Relaxed structures: R-3m NaLuS2(10-14) on I-42d CuInSe2(110)

3 cells of NaLuS2(10-14) on 2 of CuInSe2(110), with [20-2-1] along [1-10]; the film is strained by +3.4% and +0.2% in the plane and −0.6% along its normal. The learned potential PET-MAD placed the film on the substrate, for up to three pairs of terminations. DFT then relaxed up to 6 Å on each side of the interface, with the rest of the substrate held and the rest of the film rigid, and the same atoms of each slab alone.

The interface (22 Cu, 22 In, 21 Lu, 21 Na, 42 S and 44 Se atoms), relaxed in r2SCAN+rVV10:
172
Lattice="4.7131 6.689 0 -9.4933 6.689 0 0 0 53.76" pbc="T T F"
Se -6.941 7.616 6.935
Se 0.162 7.616 6.935
Se -2.388 4.078 7.102
Se -4.778 10.767 7.102
In -9.012 6.515 7.806
In -1.908 6.515 7.806
Cu -6.826 9.763 7.823
Cu 0.277 9.763 7.823
Cu -6.184 6.815 9.044
Cu 0.919 6.815 9.044
Se -5.91 4.343 9.147
Se 1.193 4.343 9.147
In -1.187 3.265 9.248
In -3.577 9.954 9.248
Se -3.761 7.378 9.379
Se 3.342 7.378 9.379
Se -7.209 7.451 11.147
Se -0.106 7.451 11.147
In -4.744 3.377 11.271
In 2.359 3.377 11.271
Cu -2.399 6.683 11.254
Cu 4.705 6.683 11.254
Se -2.302 4.273 11.405
Se -4.692 10.962 11.405
Se -1.115 0.937 13.195
Se -3.506 7.626 13.195
Cu -1.195 3.345 13.319
In -5.942 6.689 13.319
In 1.161 6.689 13.319
Cu -3.585 10.034 13.319
Se 1.099 4.08 13.443
Se -1.291 10.769 13.443
Se -2.453 4.08 15.241
Se -4.843 10.769 15.241
In 0 0 15.365
Cu -4.747 3.344 15.365
Cu 2.357 3.344 15.365
In -2.39 6.689 15.365
Se -7.057 7.626 15.488
Se 0.046 7.626 15.488
Se -5.862 4.282 17.287
Se 1.241 4.282 17.287
In -1.195 3.345 17.41
Cu -5.942 6.689 17.41
Cu 1.161 6.689 17.41
In -3.585 10.034 17.41
Se -3.648 7.424 17.534
Se 3.455 7.424 17.534
Se -7.199 7.424 19.332
Se -0.096 7.424 19.332
Cu 0 0 19.456
In -4.747 3.344 19.456
In 2.357 3.344 19.456
Cu -2.39 6.689 19.456
Se -2.31 4.282 19.58
Se -4.701 10.971 19.58
Se -1.115 0.937 21.378
Se -3.506 7.626 21.378
Cu -1.195 3.345 21.502
In -5.942 6.689 21.502
In 1.161 6.689 21.502
Cu -3.585 10.034 21.502
Se 1.099 4.08 21.625
Se -1.291 10.769 21.625
Se -2.569 4.159 23.323
Se -4.782 10.688 23.443
Cu -7.065 9.948 23.472
In -4.714 13.295 23.483
In -2.476 6.75 23.642
Se -0.07 7.746 23.555
Cu -4.863 3.473 23.688
Se -7 7.564 23.717
In -1.077 3.278 25.229
Se 1.252 4.364 25.256
Cu 1.001 6.736 25.387
Se 3.314 7.427 25.467
Se -5.874 4.33 25.704
In -3.59 10 25.675
Cu -5.894 6.758 25.75
Se -3.592 7.4 25.979
Cu -9.345 6.659 27.014
Se -2.156 4.15 27.422
In 2.195 3.502 27.506
Se 0.081 7.19 27.494
Se -7.312 7.614 27.531
In 0.248 9.68 27.502
Se -4.857 11.11 27.644
Cu -2.213 6.557 27.893
S 1.114 4.045 29.816
S -4.305 3.392 30.219
Lu -1.569 3.736 30.159
S -2.155 6.388 30.207
Na 0.848 7.007 30.194
Na -2.549 9.272 30.221
S -1.052 1.104 30.284
Lu -7.845 8.064 30.251
S -7.327 5.475 30.411
Lu -4.741 6.099 30.443
S -5.273 8.593 30.371
Na -5.465 11.486 30.363
S -1.632 3.673 32.827
Lu -1.11 1.03 32.946
Na 1.264 4.333 32.945
S -7.971 8.117 32.932
Lu -4.298 3.22 32.986
Lu -7.452 5.469 33.013
S -4.768 5.856 33.003
Na -1.92 6.606 32.983
S 0.938 7.286 33.041
Na -5.109 8.83 33.049
S -2.216 9.515 33.08
S -5.404 11.762 33.085
S -1.148 0.962 35.663
S -4.312 3.192 35.663
Na -1.458 3.891 35.735
S -7.477 5.422 35.663
Na -4.623 6.121 35.735
Lu 0.897 7.235 35.735
Na -7.787 8.351 35.735
Lu -2.268 9.465 35.735
Lu -5.432 11.695 35.735
S 1.393 4.591 35.806
S -1.772 6.821 35.806
S -4.936 9.05 35.806
S 0.86 7.172 38.41
S -2.305 9.402 38.41
S -5.469 11.631 38.41
Na -1 1.182 38.482
Na -4.164 3.412 38.482
Lu 1.355 4.526 38.482
Na -7.328 5.642 38.482
Lu -1.809 6.756 38.482
Lu -4.973 8.986 38.482
S -1.313 4.112 38.553
S -4.477 6.341 38.553
S -7.642 8.571 38.553
Lu -1.35 4.047 41.229
S 1.319 4.463 41.157
Lu -4.514 6.277 41.229
S -1.846 6.693 41.157
Na 1.008 7.392 41.229
Lu -7.679 8.506 41.229
S -5.01 8.922 41.157
Na -2.156 9.621 41.229
Na -5.321 11.851 41.229
S -0.854 1.402 41.3
S -4.018 3.632 41.3
S -7.183 5.862 41.3
S -1.388 4 43.912
S -4.553 6.23 43.912
S -7.717 8.46 43.912
Lu -0.877 1.365 43.994
Lu -4.041 3.595 43.994
Na 1.453 4.67 44.007
Lu -7.205 5.824 43.994
Na -1.711 6.899 44.007
S 1.156 7.609 43.973
Na -4.876 9.129 44.007
S -2.009 9.839 43.973
S -5.173 12.068 43.973
Lu 1.054 7.466 46.535
Lu -2.11 9.695 46.535
Lu -5.275 11.925 46.535
S -0.979 1.222 46.657
S -4.144 3.452 46.657
Na -1.219 4.238 46.749
S -7.308 5.681 46.657
Na -4.383 6.468 46.749
Na -7.547 8.697 46.749
S 1.632 4.923 46.84
S -1.533 7.153 46.84
S -4.697 9.383 46.84

The strained slab of R-3m NaLuS2(10-14) alone (21 Lu, 21 Na and 42 S atoms), relaxed in r2SCAN+rVV10:
84
Lattice="4.7131 6.689 0 -9.4933 6.689 0 0 0 30.24" pbc="T T F"
S 1.058 4.098 6.766
S -2.106 6.327 6.766
Na 0.746 7.021 6.849
S -5.271 8.557 6.766
Na -2.416 9.246 6.849
Na -5.584 11.476 6.848
S -1.031 1.131 6.946
S -4.196 3.36 6.946
S -7.36 5.59 6.946
Lu -1.528 3.788 7.076
Lu -4.692 6.018 7.076
Lu -7.856 8.248 7.075
Lu -1.135 0.984 9.614
Lu -4.299 3.214 9.615
S -1.625 3.649 9.629
Na 1.252 4.37 9.597
Lu -7.463 5.444 9.614
S -4.79 5.878 9.629
Na -1.914 6.599 9.598
S -7.954 8.108 9.629
Na -5.08 8.83 9.598
S 0.934 7.281 9.695
S -2.23 9.511 9.695
S -5.394 11.741 9.695
S -1.156 0.947 12.304
S -4.32 3.177 12.304
S -7.485 5.407 12.304
Na -1.466 3.876 12.375
S 1.385 4.576 12.447
Na -4.631 6.106 12.375
S -1.78 6.806 12.447
Lu 0.889 7.22 12.375
Na -7.795 8.336 12.375
S -4.944 9.035 12.447
Lu -2.276 9.45 12.375
Lu -5.44 11.68 12.375
Na -1.008 1.167 15.122
Na -4.172 3.397 15.122
Lu 1.347 4.511 15.122
Na -7.336 5.627 15.122
Lu -1.817 6.741 15.122
S 0.852 7.157 15.051
Lu -4.981 8.971 15.122
S -2.313 9.387 15.051
S -5.477 11.616 15.051
S -1.321 4.096 15.194
S -4.485 6.326 15.194
S -7.65 8.556 15.194
S 1.311 4.448 17.798
S -1.854 6.678 17.798
S -5.018 8.907 17.798
S -0.862 1.387 17.941
S -4.026 3.617 17.941
Lu -1.358 4.032 17.869
S -7.191 5.847 17.941
Lu -4.522 6.261 17.869
Na 1 7.377 17.869
Lu -7.687 8.491 17.869
Na -2.164 9.606 17.869
Na -5.329 11.836 17.869
Lu -0.885 1.35 20.635
Lu -4.049 3.579 20.635
S -1.396 3.985 20.552
Na 1.445 4.654 20.647
Lu -7.213 5.809 20.635
S -4.561 6.215 20.552
Na -1.719 6.884 20.647
S 1.148 7.594 20.613
S -7.725 8.444 20.552
Na -4.884 9.114 20.647
S -2.017 9.823 20.613
S -5.181 12.053 20.613
Lu 1.046 7.451 23.175
Lu -2.118 9.68 23.175
Lu -5.283 11.91 23.175
S -0.987 1.207 23.297
S -4.152 3.437 23.297
S -7.316 5.666 23.297
Na -1.227 4.223 23.389
Na -4.391 6.453 23.389
Na -7.555 8.682 23.389
S 1.624 4.908 23.481
S -1.541 7.138 23.481
S -4.705 9.367 23.481
